Relaxed structures from a DFT study of the midpoint of the slip by 1/6[11-2] on (111) in a random fcc Ir0.667Ru0.333 alloy

They can include metastable forms and reference structures, such as a clean host or a free molecule. Learned potentials proposed many of the starting structures, and made any amorphous part.

The alloy (Ir48Ru24), relaxed in r2SCAN with the slip held at 50% of its length:
72
Lattice="8.1119 -4.6834 0 0 9.3668 0 -0.676 0.3903 13.305" pbc="T T T"
Ru 4.722 -1.18 1.267
Ir 7.425 -1.158 1.257
Ir 0.685 1.181 1.273
Ir 3.394 1.169 1.284
Ir 6.094 1.168 1.275
Ru 2.02 3.522 1.278
Ir 4.726 3.514 1.296
Ir 7.44 3.502 1.287
Ru 0.683 5.845 1.275
Ru 3.375 5.861 1.284
Ir 6.063 5.862 1.272
Ir 2.044 8.179 1.278
Ru 4.737 -2.734 3.434
Ru 7.432 1.946 3.447
Ir 0.664 4.305 3.444
Ir 3.394 4.299 3.446
Ru 6.074 4.284 3.444
Ir 2.03 6.626 3.438
Ir 7.41 -2.732 3.473
Ir 3.409 -0.396 3.454
Ir 6.072 -0.381 3.475
Ir 2.031 1.964 3.458
Ru 4.749 1.958 3.463
Ir 0.657 8.97 3.467
Ir 7.435 -4.274 5.662
Ir 3.412 -1.946 5.682
Ru 6.09 -1.928 5.675
Ir 2.027 0.396 5.683
Ru 4.751 0.379 5.663
Ru 7.421 0.377 5.673
Ru 0.661 2.733 5.684
Ir 3.388 2.722 5.672
Ir 6.072 2.714 5.661
Ir 2.018 5.067 5.666
Ir 4.741 5.084 5.675
Ir 0.661 7.4 5.663
Ir 6.072 -3.505 7.87
Ir 2.045 -1.17 7.89
Ru 4.725 -1.183 7.875
Ir 7.431 -1.182 7.856
Ru 0.685 1.178 7.865
Ir 3.391 1.168 7.883
Ir 6.071 1.167 7.876
Ir 2.035 3.511 7.868
Ru 4.724 3.522 7.886
Ir 7.43 3.519 7.883
Ir 0.672 5.852 7.87
Ru 3.392 5.861 7.883
Ru 4.717 -2.702 10.103
Ir 7.415 -2.734 10.084
Ir 0.686 -0.394 10.08
Ru 3.408 -0.403 10.114
Ir 6.055 -0.382 10.112
Ir 2.041 1.941 10.083
Ru 4.744 1.938 10.1
Ru 7.42 1.939 10.111
Ir 0.662 4.313 10.093
Ir 3.401 4.294 10.074
Ir 6.074 4.273 10.078
Ir 2.05 6.648 10.088
Ir 7.428 -4.275 12.27
Ru 3.404 -1.948 12.264
Ru 6.068 -1.946 12.257
Ir 2.05 0.377 12.269
Ru 4.746 0.37 12.255
Ru 7.438 0.392 12.261
Ir 0.658 2.748 12.272
Ir 3.381 2.726 12.277
Ir 6.086 2.711 12.262
Ir 2.021 5.079 12.291
Ir 4.722 5.097 12.266
Ir 0.674 7.404 12.281

The alloy (Ir48Ru24), relaxed in r2SCAN with the slip held at 50% of its length:
72
Lattice="8.1119 -4.6834 0 0 9.3668 0 0 -0.7806 13.3057" pbc="T T T"
Ru 5.404 -1.558 1.131
Ir 8.106 -1.55 1.149
Ir 4.066 0.776 1.15
Ru 1.356 5.462 1.143
Ru 4.054 5.478 1.15
Ir 6.741 -3.898 1.162
Ir 2.718 -1.581 1.152
Ir 1.356 0.784 1.161
Ir 6.762 0.77 1.155
Ru 2.708 3.141 1.159
Ir 5.397 3.121 1.181
Ir 0.003 7.787 1.175
Ir 2.704 5.46 3.448
Ir 8.099 -3.9 3.483
Ir 4.075 -1.57 3.462
Ir 6.759 -1.554 3.485
Ir 2.706 0.793 3.47
Ru 5.413 0.772 3.474
Ru 8.103 0.78 3.468
Ir 1.337 3.135 3.47
Ir 4.068 3.13 3.472
Ru 6.752 3.123 3.468
Ru 5.413 5.456 3.47
Ir 1.343 7.799 3.471
Ru 6.759 -3.102 5.644
Ru 5.424 -0.785 5.622
Ru 8.1 -0.788 5.634
Ir 6.749 1.542 5.626
Ir 8.111 3.919 5.646
Ir 1.336 6.228 5.643
Ir 2.703 -0.779 5.66
Ru 1.335 1.565 5.659
Ir 4.069 1.551 5.652
Ir 2.694 3.89 5.655
Ir 5.418 3.916 5.651
Ir 4.089 6.249 5.661
Ir 8.105 -2.352 7.845
Ru 5.402 -2.358 7.87
Ru 1.358 0.009 7.857
Ir 4.07 -0.005 7.868
Ir 6.746 -0.007 7.861
Ir 2.71 2.345 7.854
Ru 5.4 2.343 7.885
Ir 8.109 2.347 7.866
Ir 1.347 4.683 7.86
Ru 4.071 4.693 7.874
Ir 6.745 4.693 7.859
Ir 2.723 7.029 7.875
Ir 8.096 -3.907 10.064
Ru 4.08 -1.566 10.072
Ir 6.732 -1.558 10.083
Ir 2.718 0.769 10.067
Ru 5.421 0.779 10.053
Ru 8.097 0.771 10.08
Ir 1.338 3.135 10.078
Ir 4.077 3.126 10.058
Ir 6.752 3.105 10.062
Ir 2.721 5.474 10.066
Ru 5.397 5.486 10.067
Ir 1.358 7.802 10.062
Ru 6.729 -3.094 12.302
Ir 2.725 -0.796 12.268
Ru 5.414 -0.815 12.284
Ru 8.106 -0.782 12.285
Ir 6.757 1.534 12.263
Ir 1.343 1.582 12.29
Ir 4.064 1.555 12.285
Ir 2.698 3.91 12.31
Ir 5.402 3.937 12.285
Ir 8.109 3.919 12.278
Ir 1.351 6.22 12.286
Ru 4.09 6.25 12.296

The alloy (Ir48Ru24), relaxed in r2SCAN with the slip held at 50% of its length:
72
Lattice="8.1119 -4.6834 0 0 9.3668 0 0.676 0.3903 13.3049" pbc="T T T"
Ru 5.404 -1.583 1.158
Ir 8.107 -1.55 1.153
Ir 1.354 0.792 1.163
Ir 4.076 0.78 1.169
Ir 6.768 0.773 1.174
Ru 2.707 3.148 1.179
Ir 5.397 3.125 1.192
Ir 8.111 3.112 1.191
Ru 1.357 5.458 1.173
Ru 4.054 5.471 1.182
Ir 6.727 5.474 1.179
Ir 2.72 7.783 1.161
Ir 4.076 -0.784 3.344
Ir 4.07 3.912 3.34
Ru 6.75 3.888 3.348
Ir 2.704 6.241 3.334
Ru 5.404 6.249 3.338
Ir 8.104 -3.123 3.364
Ir 6.758 -0.773 3.362
Ir 2.71 1.571 3.354
Ru 5.415 1.56 3.353
Ru 8.093 1.554 3.351
Ir 1.341 3.911 3.355
Ir 1.345 8.586 3.352
Ir 4.752 -1.948 5.668
Ru 7.436 -1.932 5.666
Ir 0.669 0.391 5.657
Ir 3.386 0.399 5.67
Ru 6.108 0.382 5.659
Ru 2.024 2.727 5.68
Ir 4.732 2.73 5.655
Ir 7.424 2.722 5.659
Ru 0.669 5.067 5.665
Ir 3.369 5.068 5.651
Ir 6.09 5.081 5.662
Ir 2.017 7.403 5.657
Ir 7.424 -3.497 7.841
Ru 6.081 -1.181 7.828
Ru 2.031 1.18 7.823
Ir 4.751 1.166 7.847
Ir 7.42 1.161 7.838
Ir 0.668 3.502 7.812
Ir 3.385 3.507 7.832
Ir 2.02 5.849 7.839
Ru 4.747 5.862 7.844
Ir 3.404 -1.169 7.855
Ru 6.074 3.518 7.851
Ir 0.67 8.203 7.853
Ir 2.033 -0.395 10.046
Ir 0.659 1.95 10.048
Ir 4.752 4.3 10.044
Ir 7.426 4.274 10.049
Ru 6.072 -2.714 10.063
Ru 4.751 -0.398 10.066
Ir 7.41 -0.385 10.072
Ir 3.392 1.944 10.051
Ru 6.093 1.943 10.054
Ir 2.017 4.309 10.062
Ru 0.666 6.626 10.071
Ir 3.401 6.647 10.051
Ru 6.087 0.365 12.245
Ru 4.761 -1.94 12.256
Ru 7.407 -1.924 12.265
Ir 0.676 0.404 12.259
Ir 3.404 0.373 12.251
Ir 2.016 2.749 12.266
Ir 4.74 2.724 12.267
Ir 7.438 2.704 12.251
Ru 0.665 5.07 12.253
Ir 3.371 5.078 12.277
Ir 6.08 5.105 12.262
Ir 2.029 7.393 12.268

The alloy (Ir48Ru24), relaxed in r2SCAN with the slip held at 50% of its length:
72
Lattice="8.1119 -4.6834 0 0 9.3668 0 -0.676 0.3903 13.3049" pbc="T T T"
Ru 5.4 -1.575 1.126
Ir 1.36 0.792 1.149
Ir 4.073 0.776 1.146
Ir 6.764 0.772 1.149
Ir -0.001 3.133 1.136
Ru 2.705 3.142 1.149
Ru 1.361 5.454 1.138
Ru 4.047 5.467 1.146
Ir 2.721 7.785 1.146
Ir 5.397 3.127 1.17
Ir 6.729 5.478 1.151
Ir 0.001 7.797 1.165
Ir 4.075 3.905 3.349
Ir 2.708 6.24 3.342
Ru 5.416 -3.124 3.362
Ir 4.086 -0.783 3.362
Ir 6.752 -0.772 3.387
Ir -0.022 1.561 3.379
Ir 2.7 1.575 3.371
Ru 5.425 1.56 3.379
Ir 1.34 3.918 3.36
Ru 6.749 3.891 3.363
Ru -0.018 6.244 3.375
Ir 1.337 8.577 3.36
Ru 6.763 -2.344 5.532
Ir -0.004 0.012 5.534
Ru 5.432 -0.01 5.535
Ir 4.056 2.331 5.549
Ir 6.752 2.329 5.53
Ru 1.338 2.351 5.548
Ru -0.002 4.683 5.528
Ir 2.695 4.673 5.547
Ir 5.409 4.701 5.548
Ir 1.344 7.014 5.54
Ir 4.073 -2.334 5.552
Ir 2.708 0 5.56
Ir 7.426 -1.173 7.827
Ru 0.676 1.178 7.844
Ir 2.035 3.509 7.846
Ir 0.679 5.843 7.848
Ir 6.077 -3.506 7.852
Ir 2.045 -1.172 7.87
Ru 4.722 -1.184 7.863
Ir 3.389 1.17 7.869
Ir 6.077 1.174 7.856
Ru 4.721 3.516 7.869
Ir 7.434 3.515 7.852
Ru 3.392 5.864 7.862
Ru 4.719 -2.707 10.029
Ir 7.425 -2.734 10.023
Ir 0.681 -0.391 10.028
Ru 3.408 -0.402 10.03
Ir 6.051 -0.387 10.046
Ir 2.041 1.938 10.031
Ru 4.744 1.947 10.022
Ru 7.424 1.94 10.043
Ir 0.66 4.31 10.045
Ir 3.403 4.299 10.022
Ir 6.071 4.275 10.026
Ir 2.046 6.644 10.029
Ir 7.433 -4.279 12.24
Ru 3.41 -1.942 12.247
Ir 2.047 0.376 12.243
Ru 4.739 0.364 12.24
Ru 7.428 0.388 12.245
Ir 6.084 2.704 12.236
Ir 4.729 5.102 12.245
Ru 6.057 -1.925 12.258
Ir 0.664 2.749 12.254
Ir 3.386 2.721 12.252
Ir 2.021 5.081 12.269
Ir 0.677 7.396 12.253

The alloy (Ir48Ru24), relaxed in r2SCAN with the slip held at 50% of its length:
72
Lattice="8.1119 -4.6834 0 0 9.3668 0 0 -0.7806 13.3053" pbc="T T T"
Ir 6.728 -3.889 1.138
Ir 2.723 -1.578 1.128
Ru 5.403 -1.583 1.126
Ir 8.11 -1.551 1.127
Ir 1.358 0.794 1.135
Ir 4.072 0.778 1.133
Ir 6.765 0.772 1.132
Ru 2.703 3.146 1.135
Ru 1.36 5.457 1.131
Ru 4.052 5.463 1.143
Ir 0.001 7.799 1.15
Ir 5.395 3.124 1.161
Ru 5.413 -3.12 3.326
Ir 1.336 -0.792 3.347
Ir 4.083 -0.783 3.337
Ir 2.708 1.566 3.345
Ru 5.425 1.568 3.34
Ru 8.097 1.562 3.34
Ir 1.341 3.917 3.335
Ir 4.07 3.908 3.331
Ru 6.751 3.889 3.336
Ir 2.705 6.239 3.327
Ir 8.089 -3.124 3.357
Ir 6.753 -0.77 3.359
Ir 0.002 0.025 5.549
Ir 6.747 2.326 5.539
Ir 2.696 4.678 5.549
Ir 1.336 7.012 5.541
Ir 4.092 -2.34 5.575
Ru 6.76 -2.318 5.569
Ir 2.7 0.008 5.563
Ru 5.422 -0.02 5.559
Ru 8.102 -0.017 5.555
Ru 1.335 2.336 5.58
Ir 4.068 2.336 5.555
Ir 5.413 4.695 5.569
Ir 6.755 -3.902 7.731
Ir 2.715 -1.565 7.746
Ru 5.412 -1.557 7.734
Ir 8.102 -1.563 7.724
Ru 1.359 0.788 7.729
Ir 4.063 0.775 7.733
Ir 6.747 0.773 7.729
Ir 2.71 3.123 7.724
Ru 5.406 3.13 7.745
Ir 8.105 3.114 7.741
Ir 1.353 5.462 7.731
Ru 4.059 5.473 7.744
Ir 8.093 -3.896 10.037
Ir 2.719 0.776 10.044
Ru 5.414 0.767 10.042
Ir 1.345 3.127 10.048
Ir 4.065 3.134 10.037
Ir 6.755 3.119 10.04
Ir 2.713 5.476 10.046
Ir 1.359 7.811 10.041
Ru 4.069 -1.581 10.062
Ir 6.745 -1.561 10.066
Ru 8.105 0.769 10.055
Ru 5.404 5.473 10.054
Ru 6.728 -3.094 12.227
Ir 2.728 -0.802 12.22
Ru 5.409 -0.802 12.188
Ru 8.104 -0.776 12.21
Ir 4.07 1.55 12.229
Ir 6.76 1.527 12.209
Ir 1.34 1.577 12.24
Ir 5.401 3.935 12.225
Ir 8.11 3.913 12.231
Ir 1.347 6.219 12.234
Ru 4.092 6.263 12.213
Ir 2.699 3.909 12.251

The alloy (Ir48Ru24), relaxed in r2SCAN with the slip held at 50% of its length:
72
Lattice="8.1119 -4.6834 0 0 9.3668 0 0.676 0.3903 13.3059" pbc="T T T"
Ru 5.399 -1.58 1.077
Ir 8.111 -1.547 1.1
Ir 1.362 0.794 1.123
Ir 4.077 0.776 1.112
Ir 6.764 0.767 1.111
Ru 2.7 3.142 1.108
Ir 5.397 3.13 1.145
Ir 8.113 3.113 1.133
Ru 1.354 5.451 1.09
Ru 4.05 5.474 1.102
Ir 6.73 5.48 1.121
Ir 2.725 7.782 1.102
Ir 8.089 -3.125 3.341
Ir 4.081 -0.782 3.323
Ir 6.755 -0.769 3.349
Ir 2.706 1.571 3.326
Ru 5.421 1.561 3.339
Ru 8.101 1.564 3.335
Ir 1.343 3.917 3.324
Ir 4.068 3.909 3.319
Ru 6.751 3.888 3.322
Ir 2.708 6.244 3.314
Ru 5.413 6.241 3.324
Ir 1.335 8.574 3.331
Ru 6.766 -2.32 5.53
Ir 2.704 0.003 5.546
Ru 5.425 -0.01 5.518
Ru 8.099 -0.016 5.528
Ru 1.336 2.344 5.548
Ir 4.065 2.335 5.536
Ir 6.753 2.323 5.525
Ir 2.691 4.675 5.526
Ir 5.414 4.697 5.538
Ir 8.112 4.702 5.529
Ir 1.338 7.009 5.527
Ir 4.086 7.031 5.543
Ir 8.099 -1.572 7.725
Ru 1.358 0.793 7.74
Ir 2.71 3.122 7.732
Ir 1.345 5.463 7.743
Ir 6.738 5.47 7.74
Ru 5.4 -1.577 7.765
Ir 4.074 0.776 7.755
Ir 6.747 0.775 7.759
Ru 5.403 3.123 7.767
Ir 8.105 3.126 7.751
Ru 4.079 5.476 7.77
Ir 2.726 7.81 7.765
Ir 8.105 -3.128 9.928
Ru 4.068 -0.789 9.924
Ir 6.744 -0.779 9.946
Ru 8.099 1.549 9.94
Ir 2.719 1.562 9.925
Ru 5.406 1.556 9.918
Ir 1.347 3.915 9.942
Ir 4.07 3.905 9.91
Ir 6.759 3.891 9.927
Ir 2.715 6.249 9.92
Ru 5.398 6.261 9.923
Ir 1.356 8.591 9.918
Ru 4.753 -1.944 12.241
Ir 0.669 0.39 12.232
Ir 3.401 0.383 12.226
Ru 6.098 0.376 12.241
Ir 2.011 2.737 12.245
Ir 4.735 2.731 12.241
Ir 7.428 2.713 12.234
Ru 0.661 5.069 12.243
Ir 6.083 5.093 12.236
Ir 2.033 7.403 12.242
Ru 7.421 -1.929 12.251
Ir 3.383 5.08 12.251

The alloy (Ir48Ru24), relaxed in r2SCAN with the slip held at 50% of its length:
72
Lattice="8.1119 -4.6834 0 0 9.3668 0 -0.676 0.3903 13.3054" pbc="T T T"
Ir 7.435 3.508 1.249
Ru 4.731 -1.173 1.283
Ru 7.437 -1.162 1.286
Ir 0.675 1.178 1.27
Ir 3.386 1.17 1.285
Ir 6.086 1.166 1.266
Ir 2.03 3.516 1.295
Ru 4.717 3.52 1.276
Ir 0.686 5.846 1.281
Ru 3.379 5.853 1.281
Ir 6.078 5.854 1.28
Ir 2.037 8.185 1.278
Ir 6.103 -0.411 3.442
Ru 0.699 4.287 3.442
Ru 3.357 4.299 3.422
Ru 2.041 6.607 3.433
Ir 4.71 6.631 3.449
Ir 7.447 -2.721 3.463
Ir 0.684 -0.379 3.472
Ir 3.379 -0.39 3.46
Ir 7.454 1.944 3.464
Ru 2.033 1.969 3.478
Ir 4.705 1.977 3.456
Ir 6.063 4.294 3.455
Ru 7.442 -4.281 5.694
Ru 6.095 -1.969 5.679
Ir 3.381 -1.95 5.658
Ru 2.02 0.415 5.683
Ir 4.711 0.394 5.679
Ir 7.436 0.378 5.662
Ir 0.687 2.715 5.669
Ru 3.36 2.717 5.67
Ir 6.08 2.741 5.668
Ir 2.034 5.059 5.66
Ir 4.745 5.069 5.672
Ir 0.681 7.434 5.667
Ru 6.093 -3.506 7.873
Ir 2.033 -1.156 7.868
Ir 4.735 -1.182 7.883
Ir 7.437 -1.188 7.864
Ru 0.682 1.176 7.859
Ru 3.343 1.19 7.854
Ir 6.066 1.174 7.878
Ru 2.036 3.492 7.882
Ir 4.72 3.516 7.876
Ir 7.431 3.544 7.88
Ir 0.693 5.846 7.883
Ir 3.395 5.84 7.895
Ir 7.42 -2.754 10.079
Ir 3.376 -0.401 10.083
Ir 6.083 -0.403 10.083
Ir 2.039 1.958 10.059
Ir 4.734 1.978 10.086
Ir 7.442 1.971 10.116
Ir 0.707 4.303 10.092
Ru 3.381 4.317 10.104
Ru 6.083 4.302 10.114
Ru 2.035 6.616 10.123
Ru 4.717 6.612 10.084
Ir 0.663 8.973 10.102
Ir 6.079 -1.968 12.273
Ir 2.018 0.385 12.273
Ir 4.739 0.391 12.278
Ir 7.441 0.396 12.276
Ir 0.673 2.738 12.279
Ir 3.385 2.746 12.269
Ru 6.085 2.75 12.266
Ru 2.036 5.079 12.265
Ir 4.731 5.077 12.262
Ru 7.434 5.054 12.25
Ru 0.675 7.414 12.266
Ir 3.366 7.4 12.274

The alloy (Ir48Ru24), relaxed in r2SCAN with the slip held at 50% of its length:
72
Lattice="8.1119 -4.6834 0 0 9.3668 0 0 -0.7806 13.3047" pbc="T T T"
Ir 8.098 3.119 1.142
Ru 4.046 5.462 1.149
Ir 6.758 -3.904 1.153
Ir 2.711 -1.57 1.158
Ru 5.416 -1.57 1.156
Ru 8.11 -1.561 1.162
Ir 1.349 0.789 1.16
Ir 4.062 0.785 1.169
Ir 6.756 0.772 1.15
Ir 2.713 3.132 1.172
Ru 5.402 3.139 1.157
Ir 1.364 5.452 1.155
Ir 4.051 -1.567 3.468
Ir 6.769 -1.562 3.454
Ir 0.002 0.793 3.475
Ru 2.716 0.789 3.496
Ir 5.387 0.796 3.472
Ru 1.367 3.115 3.466
Ru 4.035 3.119 3.471
Ir 6.754 3.123 3.47
Ru 2.709 5.45 3.458
Ir 0.011 5.458 3.469
Ir 5.404 5.454 3.464
Ir 1.359 7.819 3.478
Ru 2.701 -0.748 5.646
Ir 1.365 1.541 5.643
Ru 4.03 1.554 5.638
Ir 0 3.884 5.644
Ir 2.71 3.89 5.626
Ir 5.417 3.893 5.649
Ir 4.057 6.245 5.637
Ir 1.363 6.259 5.643
Ru 6.769 -3.141 5.66
Ir 5.386 -0.775 5.66
Ir 6.759 1.569 5.654
Ru 0.004 8.603 5.661
Ru 1.36 0.003 7.847
Ir 5.411 -2.352 7.868
Ru 4.022 0.013 7.85
Ir 6.741 0.005 7.861
Ir 0.001 2.324 7.85
Ru 2.715 2.32 7.867
Ir 5.395 2.349 7.867
Ir 8.108 2.375 7.869
Ir 1.364 4.677 7.87
Ir 4.068 4.672 7.884
Ru 6.771 4.692 7.864
Ir 2.706 7.036 7.859
Ir 2.711 0.789 10.042
Ir 8.097 -3.923 10.059
Ir 4.049 -1.568 10.066
Ir 6.753 -1.572 10.071
Ir 5.408 0.808 10.068
Ir 1.38 3.128 10.074
Ru 4.059 3.139 10.068
Ru 6.757 3.134 10.081
Ru 2.718 5.445 10.076
Ru 5.395 5.442 10.055
Ir 0.008 5.478 10.084
Ir 1.342 7.804 10.075
Ir 6.757 -3.135 12.29
Ir 2.685 -0.787 12.283
Ir 5.412 -0.784 12.288
Ir 1.345 1.568 12.29
Ir 4.07 1.585 12.282
Ru 6.772 1.589 12.289
Ir 0.011 3.911 12.291
Ru 2.713 3.924 12.279
Ir 5.407 3.891 12.281
Ru 8.102 3.876 12.273
Ru 1.346 6.238 12.285
Ir 4.043 6.22 12.289

The alloy (Ir48Ru24), relaxed in r2SCAN with the slip held at 50% of its length:
72
Lattice="8.1119 -4.6834 0 0 9.3668 0 0.676 0.3903 13.3053" pbc="T T T"
Ir 8.09 3.124 1.141
Ru 5.424 -1.575 1.172
Ru 8.117 -1.549 1.187
Ir 1.355 0.792 1.17
Ir 4.057 0.789 1.179
Ir 6.754 0.776 1.158
Ir 2.715 3.138 1.195
Ru 5.394 3.13 1.186
Ir 1.372 5.453 1.177
Ru 4.049 5.456 1.193
Ir 6.746 5.463 1.163
Ir 2.716 7.781 1.163
Ir 4.058 -0.785 3.347
Ir 6.773 -0.792 3.347
Ru 1.361 3.898 3.342
Ru 4.042 3.905 3.333
Ru 2.701 6.231 3.329
Ir 5.396 6.246 3.348
Ir 8.123 -3.114 3.353
Ru 2.7 1.569 3.366
Ir 5.384 1.567 3.351
Ir 8.131 1.564 3.356
Ir 6.754 3.904 3.356
Ir 1.365 8.595 3.358
Ir 3.383 5.059 5.645
Ir 4.73 -1.951 5.656
Ru 7.451 -1.965 5.669
Ru 0.681 0.404 5.675
Ru 3.379 0.409 5.674
Ir 6.071 0.398 5.671
Ir 2.039 2.72 5.66
Ru 4.723 2.727 5.673
Ir 7.429 2.73 5.663
Ir 0.673 5.067 5.65
Ir 6.082 5.066 5.666
Ir 2.032 7.425 5.653
Ru 7.451 -3.506 7.824
Ir 6.09 -1.184 7.847
Ir 3.384 -1.149 7.835
Ru 2.036 1.175 7.804
Ru 4.689 1.185 7.809
Ir 0.675 3.49 7.827
Ru 3.386 3.485 7.832
Ir 6.069 3.516 7.845
Ir 0.67 8.233 7.848
Ir 7.42 1.173 7.852
Ir 2.046 5.849 7.856
Ir 4.746 5.846 7.871
Ru 6.072 -2.756 10.049
Ir 0.66 1.932 10.049
Ir 3.391 1.965 10.03
Ir 2.016 -0.393 10.061
Ir 4.722 -0.401 10.052
Ir 7.431 -0.402 10.054
Ir 6.086 1.979 10.056
Ir 2.059 4.302 10.063
Ru 4.737 4.314 10.062
Ru 7.434 4.308 10.074
Ir 0.682 6.647 10.068
Ru 3.39 6.611 10.071
Ru 0.665 0.364 12.242
Ru 3.385 5.089 12.246
Ir 4.718 -1.971 12.262
Ir 7.43 -1.965 12.268
Ir 3.362 0.386 12.262
Ir 6.089 0.391 12.265
Ir 2.02 2.735 12.273
Ir 4.745 2.752 12.258
Ru 7.454 2.754 12.257
Ir 0.685 5.08 12.271
Ir 6.086 5.062 12.256
Ru 2.025 7.417 12.258

The alloy (Ir48Ru24), relaxed in r2SCAN with the slip held at 50% of its length:
72
Lattice="8.1119 -4.6834 0 0 9.3668 0 -0.676 0.3903 13.3045" pbc="T T T"
Ru 5.423 -1.573 1.147
Ir 1.349 0.789 1.144
Ir 6.758 0.776 1.137
Ru 5.397 3.13 1.149
Ir 6.749 5.468 1.148
Ir -0.018 7.808 1.127
Ir 2.718 7.785 1.149
Ir 4.06 0.783 1.161
Ru -0.002 3.126 1.153
Ir 2.711 3.136 1.163
Ir 1.366 5.456 1.156
Ru 4.052 5.46 1.152
Ir 1.361 -0.767 3.381
Ir 4.046 -0.781 3.369
Ir 6.777 -0.8 3.355
Ir 0.012 1.568 3.377
Ru 2.709 1.58 3.397
Ir 5.383 1.585 3.357
Ru 1.377 3.897 3.367
Ru 4.03 3.905 3.357
Ir 6.75 3.906 3.356
Ir 0.017 6.231 3.361
Ru 2.711 6.22 3.353
Ir 5.392 6.243 3.358
Ru 2.705 0.013 5.537
Ir 5.384 0.006 5.545
Ir 1.366 2.329 5.541
Ru 4.044 2.334 5.532
Ir 6.752 2.35 5.537
Ir -0.006 4.673 5.547
Ir 2.716 4.675 5.535
Ir 5.414 4.675 5.546
Ir 1.353 7.039 5.54
Ir 4.059 7.022 5.534
Ru 6.775 -2.352 5.554
Ru 0 0.008 5.559
Ir 2.025 -1.162 7.844
Ir 7.447 -1.185 7.845
Ru 0.672 1.183 7.844
Ru 3.353 1.18 7.835
Ir 6.072 1.173 7.846
Ru 6.085 -3.513 7.861
Ir 4.734 -1.176 7.862
Ru 2.027 3.503 7.865
Ir 4.727 3.525 7.853
Ir 7.437 3.526 7.856
Ir 0.693 5.848 7.863
Ir 3.39 5.846 7.878
Ir 7.422 -2.758 10.019
Ir 3.375 -0.397 10.025
Ir 6.078 -0.398 10.04
Ir 2.039 1.957 9.998
Ir 4.725 1.98 10.029
Ir 0.705 4.298 10.04
Ru 3.383 4.311 10.029
Ru 6.076 4.309 10.04
Ru 2.048 6.615 10.047
Ru 4.726 6.61 10.011
Ir 0.661 8.976 10.042
Ir 7.441 1.968 10.055
Ir 2.012 0.383 12.248
Ir 4.736 0.389 12.247
Ir 3.394 2.752 12.247
Ru 7.428 5.049 12.234
Ru 2.031 5.093 12.235
Ir 4.732 5.064 12.24
Ru 0.667 7.414 12.244
Ir 6.08 -1.963 12.258
Ir 7.448 0.398 12.257
Ir 0.671 2.736 12.257
Ru 6.1 2.753 12.251
Ir 3.363 7.394 12.255

The alloy (Ir48Ru24), relaxed in r2SCAN with the slip held at 50% of its length:
72
Lattice="8.1119 -4.6834 0 0 9.3668 0 0 -0.7806 13.3053" pbc="T T T"
Ir 6.751 -3.898 1.134
Ir 2.717 -1.579 1.134
Ru 5.422 -1.569 1.136
Ir 1.35 0.792 1.132
Ir 4.061 0.783 1.149
Ir 6.756 0.773 1.127
Ru 0.002 3.126 1.14
Ru 5.395 3.129 1.136
Ir 8.093 3.125 1.112
Ir 1.365 5.456 1.141
Ru 4.051 5.458 1.146
Ir 2.713 3.133 1.155
Ir 5.388 -3.129 3.341
Ir 4.053 -0.782 3.344
Ir 6.777 -0.796 3.325
Ir 0.013 1.568 3.347
Ir 5.385 1.58 3.34
Ru 1.373 3.904 3.333
Ru 4.031 3.91 3.32
Ir 6.742 3.902 3.338
Ru 2.71 6.227 3.321
Ir 1.363 -0.775 3.352
Ru 2.712 1.578 3.361
Ir 0.017 6.235 3.351
Ir 4.054 -2.337 5.541
Ir 8.109 -0.015 5.543
Ir 6.755 2.356 5.549
Ir 2.713 4.663 5.542
Ir 1.36 7.046 5.547
Ru 6.772 -2.363 5.569
Ru 0.003 0.015 5.587
Ru 2.698 0.033 5.575
Ir 5.388 0.004 5.569
Ir 1.366 2.319 5.556
Ru 4.031 2.321 5.575
Ir 5.423 4.681 5.553
Ru 6.771 -3.895 7.728
Ir 2.707 -1.551 7.73
Ir 5.411 -1.572 7.732
Ir 8.107 -1.584 7.723
Ru 1.356 0.792 7.711
Ru 4.032 0.8 7.712
Ir 6.749 0.789 7.744
Ru 2.717 3.117 7.732
Ir 5.394 3.132 7.745
Ir -0.001 7.823 7.742
Ir 1.359 5.447 7.752
Ir 4.061 5.45 7.753
Ir 8.104 -3.913 10.032
Ir 4.054 -1.569 10.048
Ir 6.754 -1.564 10.041
Ir 2.712 0.793 10.017
Ir 5.411 0.806 10.048
Ir 1.37 3.129 10.045
Ru 5.397 5.438 10.039
Ru 4.054 3.122 10.056
Ru 6.766 3.131 10.066
Ru 2.712 5.449 10.06
Ir 0.003 5.476 10.063
Ir 1.343 7.806 10.058
Ir 6.754 -3.137 12.232
Ir 2.687 -0.788 12.231
Ir 5.412 -0.782 12.235
Ir 1.345 1.564 12.238
Ir 4.066 1.587 12.225
Ru 6.779 1.59 12.22
Ir 0.011 3.91 12.239
Ru 2.711 3.926 12.201
Ir 5.408 3.893 12.21
Ru 8.098 3.874 12.211
Ru 1.352 6.244 12.213
Ir 4.041 6.214 12.224
